Relaxed point defects in Al3Li3Sb2As4K6 (C2/c)

Each is one defect in a periodic cell, named by the atoms that it adds and removes. Nearby atoms may have rearranged, and its site needn't be the most stable one. Unless it was free, the lattice is the bulk crystal's, which may come from another functional.

One As vacancy (Al36As47K72Li36Sb24, atomic moments summing to 0.4 μB), relaxed in r2SCAN+rVV10:
215
Lattice="-16.5662 0 0.0036 0 -19.2548 0 -7.4926 0 17.749" pbc="T T T"
Sb -15.156 -17.785 0.557
Sb -6.88 -14.562 0.607
Sb -15.176 -11.354 0.608
Sb -6.891 -8.145 0.593
Sb -15.175 -4.936 0.586
Sb -6.882 -1.733 0.597
K -5.792 -17.762 1.015
K -14.074 -14.555 1.007
K -5.798 -11.339 1.01
K -14.087 -8.131 1.012
K -5.797 -4.926 1.008
K -14.072 -1.72 0.981
Al -17.218 -19.242 1.596
Li -8.927 -19.246 1.595
Li -17.214 -16.045 1.589
Al -8.936 -16.039 1.607
Al -17.228 -12.829 1.605
Li -8.933 -12.83 1.592
Li -17.221 -9.619 1.603
Al -8.947 -9.616 1.597
Al -17.23 -6.402 1.604
Li -8.937 -6.41 1.589
Li -17.211 -3.197 1.593
Al -8.945 -3.198 1.595
K -11.935 -17.773 2.012
K -3.651 -14.574 2.028
K -11.933 -11.361 2.025
K -3.655 -8.148 2.028
K -11.938 -4.941 2.017
K -3.638 -1.731 2.027
As -2.512 -17.817 2.47
As -10.795 -14.601 2.466
As -2.522 -11.397 2.463
As -10.803 -8.183 2.462
As -2.519 -4.965 2.466
As -10.802 -1.761 2.454
As -8.272 -17.47 3.543
As -16.565 -14.264 3.534
As -8.28 -11.045 3.529
As -16.562 -7.831 3.536
As -8.283 -4.631 3.527
As -16.568 -1.416 3.539
K -15.383 -17.505 4.088
K -7.095 -14.292 4.091
K -15.379 -11.084 4.098
K -7.097 -7.872 4.089
K -15.381 -4.66 4.094
K -7.098 -1.465 4.093
Li -10.161 -19.253 4.433
Al -10.155 -16.03 4.439
Li -1.88 -16.048 4.444
Li -10.155 -12.837 4.437
Al -1.878 -12.823 4.436
Al -10.158 -9.608 4.435
Li -1.875 -9.625 4.434
Li -10.161 -6.418 4.433
Al -1.875 -6.395 4.441
Al -10.165 -3.192 4.428
Al -18.444 -19.237 4.458
Li -1.878 -3.205 4.452
K -4.934 -17.508 4.829
K -13.22 -14.293 4.784
K -4.939 -11.087 4.785
K -13.224 -7.878 4.782
K -4.938 -4.666 4.791
K -13.227 -1.458 4.78
As -12.04 -17.463 5.336
As -3.759 -14.265 5.349
As -12.034 -11.05 5.341
As -3.751 -7.842 5.338
As -12.045 -4.634 5.328
As -3.752 -1.41 5.386
As -17.811 -17.813 6.437
As -9.511 -14.601 6.411
As -17.798 -11.387 6.403
As -9.517 -8.182 6.409
As -17.804 -4.969 6.424
As -9.531 -1.768 6.399
K -8.383 -11.361 6.846
K -8.39 -4.936 6.849
K -8.37 -17.784 6.861
K -16.66 -14.563 6.85
K -16.666 -8.149 6.851
K -16.696 -1.734 6.892
Li -11.39 -19.248 7.27
Al -3.098 -19.24 7.337
Al -11.371 -16.034 7.269
Li -3.099 -16.036 7.308
Li -11.381 -12.831 7.28
Al -3.086 -12.821 7.273
Al -11.372 -9.619 7.273
Li -3.101 -9.623 7.281
Li -11.395 -6.419 7.27
Al -3.092 -6.414 7.278
Al -11.387 -3.205 7.262
Li -3.117 -3.201 7.318
K -14.501 -17.758 7.867
K -6.235 -14.565 7.863
K -14.519 -11.349 7.868
K -6.238 -8.147 7.863
K -14.516 -4.931 7.873
K -6.265 -1.723 7.879
Sb -13.425 -14.561 8.281
Sb -5.149 -11.367 8.288
Sb -13.433 -8.158 8.277
Sb -5.149 -4.955 8.276
Sb -13.438 -1.729 8.278
Sb -5.13 -17.792 8.416
Sb -10.65 -17.521 9.448
Sb -10.686 -4.702 9.442
Sb -18.902 -14.287 9.468
Sb -10.644 -11.102 9.461
Sb -18.927 -7.895 9.468
Sb -18.993 -1.432 9.574
K -17.813 -17.513 9.869
K -9.551 -14.322 9.873
K -17.824 -11.099 9.875
K -9.564 -7.912 9.874
K -17.859 -4.684 9.897
K -9.615 -1.511 9.855
Li -20.927 -15.967 10.449
Al -12.682 -16.04 10.467
Al -20.964 -12.835 10.48
Li -12.684 -12.834 10.463
Li -20.972 -9.627 10.465
Al -12.699 -9.631 10.468
Li -12.703 -6.422 10.46
Al -4.423 -6.43 10.47
Al -12.718 -3.218 10.466
Li -4.485 -3.236 10.464
Li -12.687 0.001 10.461
Al -4.595 -0.101 10.664
K -7.46 -17.522 10.884
K -15.684 -14.324 10.916
K -7.404 -11.104 10.903
K -15.689 -7.889 10.901
K -7.481 -4.784 10.87
K -15.69 -1.458 10.91
As -6.523 -1.652 11.239
As -14.522 -17.474 11.345
As -14.548 -11.064 11.344
As -6.27 -7.876 11.34
As -14.567 -4.648 11.344
As -6.24 -14.296 11.355
As -11.998 -14.607 12.396
As -20.314 -11.386 12.407
As -12.027 -8.194 12.396
As -20.324 -4.997 12.403
As -12.04 -1.786 12.397
K -10.833 -17.793 12.945
K -10.846 -4.951 12.949
K -19.017 -14.426 13.011
K -10.842 -11.36 12.959
K -19.127 -8.161 12.964
K -19.094 -1.768 12.982
Al -5.684 -0.157 13.098
Li -13.887 -19.248 13.314
Al -13.865 -16.041 13.317
Al -22.174 -12.834 13.327
Li -13.878 -12.817 13.315
Al -13.897 -9.631 13.312
Li -5.625 -9.619 13.314
Li -13.903 -6.408 13.311
Al -5.628 -6.44 13.311
Al -13.908 -3.22 13.313
Li -5.686 -3.25 13.253
Li -5.656 -15.918 13.36
K -16.871 -17.749 13.678
K -8.698 -14.56 13.655
K -16.941 -11.343 13.668
K -8.689 -8.17 13.665
K -16.962 -4.956 13.663
K -8.744 -1.776 13.652
As -7.397 -17.824 14.135
As -15.714 -14.589 14.242
As -7.5 -11.406 14.216
As -15.776 -8.193 14.221
As -7.512 -5.015 14.224
As -15.773 -1.776 14.229
As -21.513 -1.433 15.173
As -13.236 -17.483 15.288
As -21.529 -14.248 15.305
As -13.244 -11.048 15.288
As -21.538 -7.862 15.291
As -13.251 -4.646 15.285
K -20.402 -17.521 15.598
K -12.122 -14.294 15.726
K -20.402 -11.084 15.737
K -12.118 -7.879 15.723
K -20.406 -4.683 15.707
K -12.116 -1.473 15.727
Li -6.827 -3.212 16.122
Al -23.349 -0.001 16.088
Li -15.106 -19.252 16.167
Al -15.085 -16.038 16.166
Li -6.818 -16.037 16.151
Li -15.101 -12.821 16.171
Al -6.833 -12.826 16.158
Al -15.107 -9.624 16.154
Li -6.841 -9.626 16.163
Li -15.119 -6.413 16.159
Al -6.832 -6.431 16.151
Al -15.106 -3.212 16.154
K -9.964 -17.529 16.737
K -18.247 -14.334 16.739
K -9.975 -11.113 16.75
K -18.255 -7.902 16.745
K -9.963 -4.689 16.741
K -18.244 -1.475 16.738
Sb -8.847 -1.456 17.129
Sb -17.15 -17.515 17.163
Sb -8.88 -14.31 17.154
Sb -17.162 -11.1 17.156
Sb -8.887 -7.894 17.168
Sb -17.167 -4.678 17.154

One As vacancy (Al36As47K72Li36Sb24, charge +2, atomic moments summing to 0.3 μB), relaxed in r2SCAN+rVV10:
215
Lattice="-16.5662 0 0.0036 0 -19.2548 0 -7.4926 0 17.749" pbc="T T T"
Sb -15.158 -17.785 0.597
Sb -6.881 -14.572 0.595
Sb -15.168 -11.363 0.599
Sb -6.876 -8.153 0.602
Sb -15.16 -4.929 0.597
Sb -6.873 -1.735 0.601
K -5.801 -17.766 1.022
K -14.054 -14.545 1.044
K -5.798 -11.349 1.013
K -14.071 -8.135 1.024
K -5.791 -4.94 1.016
K -14.051 -1.727 1.045
Al -17.217 -19.24 1.618
Li -17.213 -16.033 1.607
Al -8.934 -16.039 1.602
Al -17.218 -12.829 1.614
Li -8.926 -12.827 1.597
Li -17.214 -9.617 1.606
Al -8.934 -9.622 1.604
Al -17.223 -6.402 1.609
Li -8.924 -6.422 1.598
Li -17.198 -3.207 1.609
Al -8.934 -3.211 1.605
Li -8.924 -0.003 1.596
K -11.913 -17.786 2.033
K -3.655 -14.562 2.032
K -11.926 -11.361 2.031
K -3.65 -8.148 2.036
K -11.922 -4.957 2.029
K -3.635 -1.739 2.041
As -2.511 -17.813 2.477
As -10.787 -14.608 2.467
As -2.51 -11.402 2.477
As -10.791 -8.19 2.467
As -2.508 -4.962 2.476
As -10.789 -1.771 2.465
As -8.266 -17.474 3.53
As -16.555 -14.264 3.541
As -8.269 -11.054 3.533
As -16.559 -7.83 3.542
As -8.268 -4.637 3.535
As -16.558 -1.416 3.545
K -15.354 -17.497 4.107
K -7.097 -14.284 4.077
K -15.367 -11.082 4.106
K -7.089 -7.884 4.092
K -15.357 -4.676 4.109
K -7.098 -1.466 4.075
Li -18.43 -16.038 4.445
Al -10.146 -16.034 4.437
Al -18.431 -12.825 4.45
Li -10.146 -12.836 4.439
Li -18.435 -9.623 4.45
Al -10.148 -9.616 4.44
Li -10.147 -6.429 4.438
Al -10.149 -3.203 4.436
Li -10.147 -0.01 4.436
Al -18.428 -19.233 4.453
Al -18.432 -6.392 4.452
Li -18.426 -3.216 4.458
K -4.937 -17.5 4.791
K -13.201 -14.288 4.79
K -4.936 -11.078 4.786
K -13.206 -7.883 4.789
K -4.939 -4.681 4.788
K -13.201 -1.467 4.792
As -12.021 -17.473 5.342
As -12.024 -11.056 5.347
As -12.025 -4.639 5.342
As -3.75 -14.272 5.362
As -3.738 -7.832 5.36
As -3.739 -1.401 5.403
As -17.782 -17.806 6.428
As -9.501 -14.609 6.408
As -17.796 -11.403 6.426
As -9.502 -8.191 6.412
As -17.787 -4.963 6.434
As -9.508 -1.772 6.407
K -8.382 -17.789 6.844
K -8.37 -11.357 6.849
K -8.376 -4.964 6.848
K -16.63 -14.554 6.855
K -16.646 -8.15 6.861
K -16.652 -1.74 6.872
Al -19.621 -19.223 7.313
Li -19.632 -16.021 7.29
Al -11.358 -16.037 7.27
Li -11.367 -12.831 7.283
Al -3.084 -12.828 7.277
Al -11.357 -9.625 7.279
Li -3.086 -9.619 7.294
Al -19.635 -6.407 7.297
Li -11.371 -6.426 7.279
Al -11.361 -3.214 7.272
Li -3.097 -3.22 7.294
Li -11.371 -0.007 7.274
K -14.443 -17.77 7.841
K -6.273 -14.537 7.805
K -6.277 -1.74 7.788
K -14.494 -11.348 7.871
K -6.225 -8.138 7.868
K -14.496 -4.944 7.87
Sb -13.411 -14.57 8.286
Sb -5.131 -11.374 8.299
Sb -13.413 -8.158 8.286
Sb -5.13 -4.929 8.295
Sb -13.417 -1.741 8.288
Sb -5.132 -17.786 8.372
Sb -10.637 -17.528 9.457
Sb -18.893 -14.316 9.503
Sb -10.625 -11.11 9.468
Sb -18.911 -7.892 9.479
Sb -10.638 -4.695 9.461
Sb -18.927 -1.408 9.582
K -17.645 -17.495 9.752
K -9.551 -14.323 9.87
K -17.794 -11.102 9.885
K -9.555 -7.918 9.878
K -17.808 -4.702 9.898
K -9.592 -1.502 9.86
Li -4.434 -15.873 10.286
Al -4.53 -0.14 10.427
Al -12.681 -16.049 10.47
Al -20.953 -12.822 10.488
Li -12.668 -12.832 10.468
Li -20.958 -9.618 10.474
Al -12.683 -9.637 10.474
Al -20.969 -6.436 10.481
Li -12.679 -6.432 10.466
Li -20.969 -3.273 10.478
Al -12.686 -3.229 10.474
Li -12.672 -0.01 10.465
K -7.459 -17.503 10.89
K -15.646 -14.293 10.915
K -7.399 -11.104 10.905
K -15.672 -7.896 10.906
K -7.438 -4.756 10.888
K -15.644 -1.478 10.92
As -14.524 -17.491 11.345
As -14.535 -11.069 11.347
As -6.26 -7.866 11.344
As -14.541 -4.654 11.347
As -6.359 -1.53 11.308
As -6.216 -14.319 11.365
As -12.013 -14.62 12.404
As -20.3 -11.388 12.415
As -12.016 -8.205 12.406
As -20.302 -5.006 12.415
As -12.018 -1.791 12.405
K -10.836 -17.797 12.961
K -19.035 -14.402 13.019
K -10.842 -11.357 12.965
K -19.103 -8.162 12.982
K -10.851 -4.991 12.959
K -19.063 -1.905 13.014
Al -13.875 -16.056 13.316
Al -22.162 -12.822 13.334
Li -13.888 -12.825 13.318
Li -22.183 -9.611 13.324
Al -13.888 -9.64 13.319
Al -22.183 -6.445 13.323
Li -13.888 -6.425 13.318
Li -5.626 -3.289 13.31
Al -13.888 -3.233 13.319
Al -5.783 -0.201 13.292
Li -13.864 -0.013 13.318
Li -5.793 -15.835 13.423
K -16.814 -17.822 13.697
K -8.756 -14.515 13.658
K -16.93 -11.343 13.675
K -8.686 -8.166 13.666
K -16.923 -4.996 13.678
K -8.782 -1.826 13.666
As -7.391 -17.818 14.173
As -15.764 -14.629 14.225
As -7.482 -11.414 14.225
As -15.761 -8.201 14.231
As -7.491 -4.994 14.226
As -15.762 -1.787 14.231
As -21.479 -1.415 15.231
As -13.244 -17.49 15.288
As -21.508 -14.27 15.299
As -13.246 -11.07 15.291
As -21.536 -7.86 15.295
As -13.243 -4.651 15.292
K -20.414 -17.49 15.735
K -12.119 -14.296 15.73
K -20.385 -11.077 15.747
K -12.11 -7.891 15.732
K -20.371 -4.718 15.74
K -12.116 -1.479 15.733
Al -23.35 -19.244 16.167
Al -15.093 -16.051 16.163
Li -23.391 -16.015 16.216
Li -15.112 -12.833 16.164
Al -6.827 -12.834 16.165
Al -15.095 -9.632 16.164
Li -6.833 -9.621 16.17
Al -23.387 -6.426 16.167
Li -15.104 -6.427 16.171
Al -15.097 -3.223 16.163
Li -6.833 -3.237 16.16
Li -15.097 -0.015 16.18
K -10.012 -17.519 16.776
K -18.231 -14.316 16.775
K -9.984 -11.106 16.761
K -18.235 -7.909 16.755
K -9.974 -4.693 16.758
K -18.22 -1.501 16.77
Sb -17.162 -17.526 17.149
Sb -8.833 -1.441 17.138
Sb -8.877 -14.313 17.161
Sb -17.155 -11.105 17.163
Sb -8.877 -7.885 17.169
Sb -17.152 -4.686 17.164

One As vacancy (Al18As23K36Li18Sb12, charge +3), loosely relaxed in HSE06:
107
Lattice="-8.2831 9.6274 0.0018 -8.2831 -9.6274 0.0018 -7.4926 0 17.749" pbc="T T T"
Sb -6.918 -1.744 0.574
Sb -15.17 1.472 0.609
Sb -6.92 4.695 0.569
K -5.846 1.492 1.023
K -5.796 -4.914 1.062
K -14.082 -1.732 1.09
Al -8.946 -9.607 1.612
Li -8.941 -6.407 1.608
Al -8.948 -3.213 1.602
Li -8.953 0.01 1.586
Al -8.963 3.236 1.591
Li -8.936 6.432 1.603
K -11.956 -4.944 2.022
K -3.663 -1.723 2.024
K -11.927 1.482 2.042
As -10.794 -1.783 2.472
As -2.515 1.437 2.471
As -10.797 4.673 2.471
As -8.282 -4.637 3.528
As -16.572 -1.412 3.53
As -8.294 1.804 3.514
K -7.133 -1.45 4.028
K -15.364 1.753 4.096
K -7.104 4.965 4.058
Al -10.147 -9.605 4.432
Li -10.152 -6.408 4.42
Al -10.158 -3.212 4.432
Li -10.162 0.001 4.43
Al -10.155 3.242 4.434
Li -10.143 6.42 4.436
K -4.938 1.758 4.747
K -13.2 -1.457 4.795
K -13.216 4.945 4.778
As -12.037 -4.65 5.359
As -3.742 -1.393 5.398
As -12.014 1.806 5.362
As -9.537 -1.779 6.405
As -17.779 1.449 6.413
As -9.51 4.674 6.416
K -8.354 -4.943 6.831
K -16.625 -1.726 6.832
K -8.402 1.483 6.829
Li -11.328 -6.387 7.246
Li -11.376 6.394 7.243
Al -11.317 -9.586 7.267
Al -11.377 -3.209 7.262
Li -11.368 0.004 7.276
Al -11.348 3.235 7.281
K -6.322 -1.797 7.607
K -14.554 -4.9 7.754
K -14.409 1.489 7.821
Sb -13.401 -1.761 8.314
Sb -13.391 4.71 8.309
Sb -5.123 1.467 8.352
Sb -10.632 -4.695 9.485
Sb -10.652 1.745 9.46
Sb -18.899 -1.408 9.564
K -17.629 1.77 9.701
K -9.588 -1.48 9.831
K -9.53 4.907 9.866
Al -4.574 -0.308 10.1
Li -12.749 -6.18 10.204
Al -12.666 -3.202 10.473
Li -12.677 0.009 10.462
Al -12.685 3.195 10.462
Li -12.656 6.311 10.475
K -15.636 -1.487 10.914
K -7.465 1.743 10.881
K -15.693 4.894 10.882
As -14.529 1.765 11.34
As -14.483 -4.708 11.375
As -6.261 -1.472 11.354
As -12.032 -1.775 12.405
As -12.017 4.619 12.409
K -10.809 -4.819 12.984
K -19.105 -1.909 12.998
K -10.863 1.465 12.959
Al -13.884 -3.197 13.336
Li -13.876 -0.006 13.315
Al -13.896 3.192 13.312
Li -13.895 6.288 13.333
Al -14.213 9.327 13.441
Li -14.114 -6.157 13.458
K -17.029 -4.922 13.69
K -8.852 -1.828 13.71
K -16.781 1.434 13.722
As -15.777 -1.8 14.215
As -7.371 1.441 14.194
As -15.786 4.636 14.21
As -13.242 -4.638 15.297
As -21.483 -1.42 15.273
As -13.283 1.771 15.276
K -12.13 -1.447 15.77
K -20.424 1.786 15.819
K -12.102 4.895 15.769
Al -15.129 -3.212 16.172
Al -23.362 0.024 16.237
Li -15.124 -0.006 16.183
Al -15.118 3.212 16.167
Li -15.162 6.371 16.176
Li -15.107 -6.374 16.266
K -18.22 -1.485 16.805
K -10.039 1.739 16.815
K -18.256 4.951 16.797
Sb -8.835 -1.43 17.131
Sb -17.17 1.755 17.142
Sb -17.151 -4.692 17.158

One As vacancy (Al18As23K36Li18Sb12, charge +2, atomic moments summing to 0.3 μB), loosely relaxed in HSE06:
107
Lattice="-8.2831 9.6274 0.0018 -8.2831 -9.6274 0.0018 -7.4926 0 17.749" pbc="T T T"
Sb -6.911 -1.752 0.579
Sb -15.178 1.461 0.576
Sb -6.913 4.685 0.568
K -5.798 -4.929 1.041
K -14.085 -1.73 1.043
K -5.832 1.488 1.023
Li -8.938 -6.415 1.598
Al -8.948 -3.215 1.599
Al -17.225 0.014 1.604
Li -8.947 0 1.59
Al -8.955 3.227 1.592
Li -8.93 6.429 1.598
K -11.95 -4.952 2.02
K -3.654 -1.728 2.025
K -11.935 1.477 2.03
As -10.795 -1.786 2.469
As -2.51 1.432 2.473
As -10.792 4.662 2.47
As -8.285 -4.641 3.525
As -16.572 -1.414 3.531
As -8.29 1.795 3.518
K -7.119 -1.465 4.064
K -15.375 1.75 4.088
K -7.106 4.96 4.064
Al -10.153 -9.611 4.445
Li -10.155 -6.416 4.434
Al -10.159 -3.213 4.435
Li -10.162 -0.004 4.433
Al -10.156 3.232 4.436
Li -10.147 6.419 4.445
K -13.209 -1.464 4.79
K -4.933 1.747 4.786
K -13.214 4.954 4.788
As -12.036 -4.65 5.36
As -3.743 -1.398 5.403
As -12.021 1.798 5.354
As -9.533 -1.785 6.41
As -17.796 1.441 6.425
As -9.516 4.663 6.417
K -8.354 -4.939 6.84
K -8.389 1.476 6.841
K -16.653 -1.728 6.861
Al -11.344 -9.599 7.308
Li -11.353 -6.399 7.277
Al -11.376 -3.213 7.269
Li -11.373 -0.001 7.275
Al -11.361 3.227 7.277
Li -11.383 6.41 7.276
K -14.543 -4.92 7.797
K -6.265 -1.748 7.77
K -14.437 1.488 7.829
Sb -13.407 -1.762 8.305
Sb -13.397 4.694 8.301
Sb -5.112 1.464 8.388
Sb -10.642 -4.692 9.488
Sb -10.664 1.744 9.456
Sb -18.947 -1.4 9.575
K -17.689 1.75 9.744
K -9.592 -1.482 9.844
K -9.565 4.929 9.872
Li -12.73 -6.249 10.279
Al -4.54 -0.147 10.404
Al -12.676 -3.206 10.473
Li -12.686 0.004 10.46
Al -12.695 3.2 10.46
Li -12.694 6.366 10.464
K -15.661 -1.488 10.906
K -7.476 1.752 10.871
K -15.702 4.886 10.879
As -6.354 -1.524 11.304
As -14.536 1.762 11.341
As -14.499 -4.693 11.367
As -12.032 -1.774 12.402
As -12.031 4.628 12.398
K -10.792 -4.807 12.989
K -19.095 -1.873 12.99
K -10.859 1.47 12.951
Al -13.885 -3.203 13.327
Al -5.787 -0.194 13.278
Li -13.88 -0.007 13.311
Al -13.898 3.196 13.309
Li -13.919 6.345 13.304
Li -14.072 -6.218 13.417
K -17.012 -4.931 13.678
K -8.763 -1.764 13.69
K -16.814 1.436 13.707
As -15.772 -1.799 14.22
As -7.383 1.439 14.159
As -15.785 4.629 14.214
As -21.488 -1.407 15.211
As -13.236 -4.643 15.285
As -13.274 1.77 15.275
K -12.108 4.919 15.745
K -12.115 -1.458 15.757
K -20.415 1.764 15.759
Li -15.107 -6.393 16.213
Al -15.117 -3.219 16.166
Al -23.354 0.014 16.161
Li -15.116 -0.01 16.178
Al -15.114 3.206 16.161
Li -15.137 6.389 16.152
K -18.23 -1.489 16.783
K -10.007 1.729 16.786
K -18.243 4.949 16.783
Sb -8.825 -1.434 17.132
Sb -17.162 1.747 17.147
Sb -17.146 -4.69 17.153

One As vacancy (Al18As23K36Li18Sb12, atomic moments summing to 0.4 μB), relaxed in HSE06:
107
Lattice="-8.2831 9.6274 0.0018 -8.2831 -9.6274 0.0018 -7.4926 0 17.749" pbc="T T T"
Sb -15.178 1.459 0.548
Sb -6.9 -1.743 0.598
Sb -6.896 4.686 0.594
K -5.798 -4.937 1.007
K -14.083 -1.72 0.983
K -5.812 1.487 1.023
Li -8.931 -6.419 1.586
Al -8.946 -3.205 1.593
Al -17.216 0.011 1.591
Li -8.932 0.003 1.601
Al -8.936 3.218 1.605
Li -8.925 6.426 1.591
K -11.94 -4.954 2.016
K -3.643 -1.732 2.022
K -11.941 1.483 2.009
As -10.799 -1.776 2.456
As -2.503 1.431 2.472
As -10.784 4.655 2.473
As -8.286 -4.635 3.523
As -16.567 -1.413 3.533
As -8.276 1.79 3.541
K -7.102 -1.47 4.091
K -15.388 1.751 4.082
K -7.101 4.964 4.088
Li -10.16 -6.418 4.443
Al -10.166 -3.203 4.427
Li -10.16 0.002 4.431
Al -10.151 3.224 4.443
Al -10.157 -9.614 4.456
Li -10.152 6.421 4.453
K -13.216 -1.462 4.788
K -4.925 1.743 4.831
K -13.205 4.962 4.796
As -12.041 -4.64 5.34
As -12.029 1.789 5.338
As -3.742 -1.408 5.389
As -9.536 -1.769 6.385
As -17.817 1.436 6.432
As -9.52 4.654 6.417
K -8.373 -4.931 6.857
K -16.689 -1.731 6.898
K -8.36 1.472 6.867
Al -11.38 -9.614 7.343
Li -11.387 -6.414 7.302
Al -11.382 -3.202 7.264
Li -11.382 0 7.272
Al -11.37 3.215 7.275
Li -11.395 6.429 7.318
K -14.51 -4.947 7.865
K -6.25 -1.73 7.885
K -14.488 1.483 7.862
Sb -13.424 -1.752 8.294
Sb -13.406 4.668 8.28
Sb -5.114 1.448 8.425
Sb -10.678 -4.669 9.431
Sb -10.661 1.741 9.443
Sb -19.013 -1.423 9.57
K -9.601 -1.502 9.852
K -17.831 1.742 9.869
K -9.586 4.95 9.885
Li -12.663 -6.338 10.431
Al -12.697 -3.216 10.471
Li -12.688 0 10.46
Al -12.686 3.204 10.463
Li -12.766 6.392 10.465
Al -4.603 -0.103 10.662
K -15.696 -1.467 10.91
K -7.462 1.732 10.876
K -15.765 4.825 10.884
As -6.515 -1.663 11.244
As -14.512 1.765 11.35
As -14.527 -4.673 11.364
As -12.048 -1.773 12.397
As -12.012 4.634 12.391
K -10.844 1.459 12.941
K -10.74 -4.816 12.989
K -19.104 -1.74 12.971
Al -5.673 -0.146 13.087
Al -13.896 -3.211 13.326
Li -13.89 0.001 13.316
Al -13.87 3.204 13.317
Li -13.943 6.386 13.26
Li -13.941 -6.29 13.366
K -16.976 -4.943 13.667
K -8.703 -1.739 13.662
K -16.871 1.501 13.691
As -7.382 1.429 14.133
As -15.772 -1.786 14.232
As -15.721 4.637 14.254
As -21.508 -1.408 15.165
As -13.248 -4.623 15.301
As -13.241 1.766 15.29
K -20.378 1.743 15.613
K -12.106 -1.467 15.745
K -12.116 4.959 15.714
Al -23.342 0.005 16.09
Li -15.089 6.419 16.133
Li -15.096 -6.41 16.153
Al -15.111 -3.208 16.166
Li -15.108 -0.002 16.171
Al -15.085 3.203 16.172
K -18.237 -1.473 16.741
K -9.955 1.725 16.74
K -18.224 4.925 16.738
Sb -8.82 -1.448 17.139
Sb -17.146 -4.683 17.159
Sb -17.132 1.745 17.184

One As vacancy (Al18As23K36Li18Sb12, charge -1, atomic moments summing to 0.8 μB), relaxed in HSE06:
107
Lattice="-8.2831 9.6274 0.0018 -8.2831 -9.6274 0.0018 -7.4926 0 17.749" pbc="T T T"
Sb -6.898 -1.743 0.596
Sb -15.195 1.459 0.569
Sb -6.907 4.67 0.608
K -5.8 -4.942 1.005
K -14.088 -1.733 1.001
K -5.81 1.474 1.014
Li -8.934 -6.418 1.59
Al -8.945 -3.197 1.591
Al -17.225 0.005 1.595
Li -8.934 0.002 1.596
Al -8.946 3.204 1.602
Li -8.935 6.415 1.596
K -11.943 -4.946 2.015
K -3.653 -1.738 2.031
K -11.948 1.474 2.005
As -10.797 -1.766 2.448
As -2.504 1.433 2.465
As -10.795 4.647 2.467
As -8.285 -4.623 3.521
As -16.57 -1.417 3.532
As -8.294 1.781 3.532
K -7.09 -1.454 4.113
K -15.394 1.753 4.089
K -7.103 4.946 4.102
Li -10.162 -6.413 4.442
Al -10.165 -3.186 4.423
Li -10.163 0.001 4.428
Al -10.163 3.217 4.437
Al -10.159 -9.612 4.457
Li -10.156 6.421 4.453
K -13.223 -1.458 4.782
K -4.939 1.747 4.754
K -13.202 4.971 4.802
As -12.034 -4.612 5.315
As -12.042 1.786 5.337
As -3.728 -1.417 5.377
As -9.529 -1.761 6.386
As -17.818 1.447 6.415
As -9.532 4.647 6.402
K -8.372 1.474 6.846
K -8.37 -4.929 6.852
K -16.685 -1.719 6.891
Li -11.427 -6.415 7.252
Al -11.375 -3.199 7.258
Li -11.381 -0.002 7.274
Al -3.129 0.038 7.332
Al -11.376 3.216 7.274
Li -11.377 6.439 7.32
K -14.536 -4.931 7.848
K -6.208 -1.703 7.93
K -14.498 1.478 7.872
Sb -5.18 1.506 8.229
Sb -13.416 -1.75 8.297
Sb -13.403 4.681 8.291
Sb -10.673 -4.689 9.418
Sb -10.654 1.737 9.442
Sb -18.992 -1.416 9.528
K -17.83 1.727 9.85
K -9.56 -1.496 9.867
K -9.582 4.961 9.89
Li -12.667 -6.453 10.362
Al -12.693 -3.24 10.463
Li -12.684 -0.005 10.462
Al -12.679 3.211 10.469
Li -12.733 6.452 10.482
Al -12.778 -9.509 10.681
K -15.704 -1.485 10.907
K -7.439 1.7 10.862
K -15.736 4.888 10.898
As -6.399 -1.556 11.291
As -14.504 -4.705 11.365
As -14.507 1.771 11.352
As -12.045 -1.793 12.391
As -12.012 4.637 12.398
K -10.841 1.457 12.946
K -10.762 -4.87 12.964
K -19.148 -1.685 12.979
Al -13.89 9.546 13.203
Al -13.89 -3.241 13.323
Li -13.888 -0.009 13.312
Al -13.867 3.208 13.321
Li -13.934 6.424 13.291
Li -13.928 -6.395 13.356
K -16.972 -4.955 13.663
K -8.674 -1.739 13.654
K -16.872 1.496 13.679
As -15.763 -1.802 14.229
As -7.456 1.427 14.196
As -15.72 4.635 14.257
As -13.246 -4.652 15.299
As -21.542 -1.471 15.29
As -13.247 1.761 15.293
K -12.107 -1.482 15.734
K -20.387 1.7 15.652
K -12.116 4.96 15.723
Al -15.084 9.611 16.122
Li -15.116 -6.429 16.155
Al -15.102 -3.224 16.162
Li -15.111 -0.012 16.164
Al -15.09 3.198 16.174
Li -15.1 6.406 16.169
K -18.253 -1.475 16.73
K -9.962 1.728 16.737
K -18.241 4.91 16.717
Sb -17.147 -4.681 17.171
Sb -8.846 -1.466 17.161
Sb -17.136 1.731 17.176
